Relaxed surfaces of PdSn2 (Cmce)

Miller indices refer to the conventional cell with roughly a = 12.2 Å, b = 6.5 Å, c = 6.5 Å. A slab's termination, or an adsorbate's site, needn't be the most stable one. Unless it was free, the lattice is the bulk crystal's, which may come from another functional.

A (100) slab (8 Pd and 16 Sn atoms), relaxed in r2SCAN with the first 16 atoms held:
24
Lattice="6.5378 0 0 0 6.5358 0 0 0 25.1022" pbc="T T F"
Sn 1.632 1.626 5.769
Sn 4.901 1.641 5.769
Sn 1.637 4.894 5.769
Sn 4.906 4.909 5.769
Pd 0 0 7.457
Pd 3.269 3.268 7.457
Sn 1.634 1.634 8.954
Sn 4.903 1.634 8.954
Sn 1.634 4.902 8.954
Sn 4.903 4.902 8.954
Pd 3.269 0 10.584
Pd 0 3.268 10.584
Sn 1.043 1.03 12.018
Sn 4.312 2.238 12.018
Sn 2.226 4.298 12.018
Sn 5.495 5.506 12.018
Pd 3.269 0 13.409
Pd 0 3.268 13.409
Sn 1.632 1.632 15.072
Sn 4.901 1.636 15.072
Sn 1.637 4.9 15.072
Sn 4.906 4.903 15.072
Pd 0 0 16.307
Pd 3.269 3.268 16.307

A (100) slab with H added as an adsorbate (1 H, 8 Pd and 16 Sn atoms), relaxed in r2SCAN with the first 14 atoms held:
25
Lattice="0 6.5358 0 -6.5378 0 0 0 0 25.1022" pbc="T T F"
Pd 0 0 6.276
Pd -3.269 3.268 6.276
Sn -4.905 1.632 7.512
Sn -1.636 1.636 7.512
Sn -4.901 4.9 7.512
Sn -1.632 4.904 7.512
Pd -3.269 0 9.151
Pd 0 3.268 9.151
Sn -5.495 1.03 10.584
Sn -2.226 2.238 10.584
Sn -4.312 4.298 10.584
Sn -1.043 5.506 10.584
Pd -3.269 0 12.018
Pd 0 3.268 12.018
Sn -4.9 1.634 13.619
Sn -1.693 1.678 13.602
Sn -4.937 4.961 13.594
Sn -1.649 4.918 13.656
Pd -0.019 0.099 15.153
Pd -3.368 3.286 15.154
Sn -1.971 1.479 16.699
Sn -5.645 2.361 16.723
Sn -4.749 5.22 16.691
Sn -1.602 4.871 16.773
H -4.944 1.65 18.158

A (100) slab with H added as an adsorbate (1 H, 8 Pd and 16 Sn atoms), relaxed in r2SCAN with the first 16 atoms held:
25
Lattice="0 6.5358 0 -6.5378 0 0 0 0 25.1022" pbc="T T F"
Sn -4.906 1.626 5.769
Sn -1.637 1.641 5.769
Sn -4.901 4.894 5.769
Sn -1.632 4.909 5.769
Pd 0 0 7.457
Pd -3.269 3.268 7.457
Sn -4.903 1.634 8.954
Sn -1.634 1.634 8.954
Sn -4.903 4.902 8.954
Sn -1.634 4.902 8.954
Pd -3.269 0 10.584
Pd 0 3.268 10.584
Sn -5.495 1.03 12.018
Sn -2.226 2.238 12.018
Sn -4.312 4.298 12.018
Sn -1.043 5.506 12.018
Pd -6.523 3.287 13.44
Pd -3.282 6.525 13.441
Sn -5.009 5.015 15.02
Sn -4.947 1.67 15.09
Sn -1.717 1.725 15.066
Sn -1.656 4.959 15.093
Pd -0.085 0.1 16.33
Pd -3.393 3.406 16.328
H -4.478 4.511 16.969

A (100) slab (8 Pd and 16 Sn atoms), relaxed in r2SCAN with the first 14 atoms held:
24
Lattice="0 6.5358 0 -6.5378 0 0 0 0 25.1022" pbc="T T F"
Pd 0 0 6.276
Pd -3.269 3.268 6.276
Sn -4.905 1.632 7.512
Sn -1.636 1.636 7.512
Sn -4.901 4.9 7.512
Sn -1.632 4.904 7.512
Pd -3.269 0 9.151
Pd 0 3.268 9.151
Sn -5.495 1.03 10.584
Sn -2.226 2.238 10.584
Sn -4.312 4.298 10.584
Sn -1.043 5.506 10.584
Pd -3.269 0 12.018
Pd 0 3.268 12.018
Sn -4.909 1.634 13.627
Sn -1.639 1.631 13.625
Sn -4.894 4.901 13.625
Sn -1.627 4.9 13.623
Pd -3.264 3.27 15.146
Pd -0.002 6.53 15.146
Sn -2.103 1.159 16.657
Sn -5.37 2.103 16.657
Sn -1.159 4.422 16.657
Sn -4.43 5.375 16.656

A (100) slab with CO added as an adsorbate (1 C, 1 O, 8 Pd and 16 Sn atoms), relaxed in r2SCAN with the first 16 atoms held:
26
Lattice="0 6.5358 0 -6.5378 0 0 0 0 25.1022" pbc="T T F"
Sn -4.906 1.626 5.769
Sn -1.637 1.641 5.769
Sn -4.901 4.894 5.769
Sn -1.632 4.909 5.769
Pd 0 0 7.457
Pd -3.269 3.268 7.457
Sn -4.903 1.634 8.954
Sn -1.634 1.634 8.954
Sn -4.903 4.902 8.954
Sn -1.634 4.902 8.954
Pd -3.269 0 10.584
Pd 0 3.268 10.584
Sn -5.495 1.03 12.018
Sn -2.226 2.238 12.018
Sn -4.312 4.298 12.018
Sn -1.043 5.506 12.018
Pd -3.269 0 13.409
Pd -6.537 3.268 13.409
Sn -4.939 1.599 15.077
Sn -1.603 1.603 15.07
Sn -4.933 4.934 15.07
Sn -1.598 4.937 15.077
Pd -3.268 3.268 16.228
Pd -6.537 0 16.539
C -0.023 6.517 18.508
O -0.047 6.5 19.647
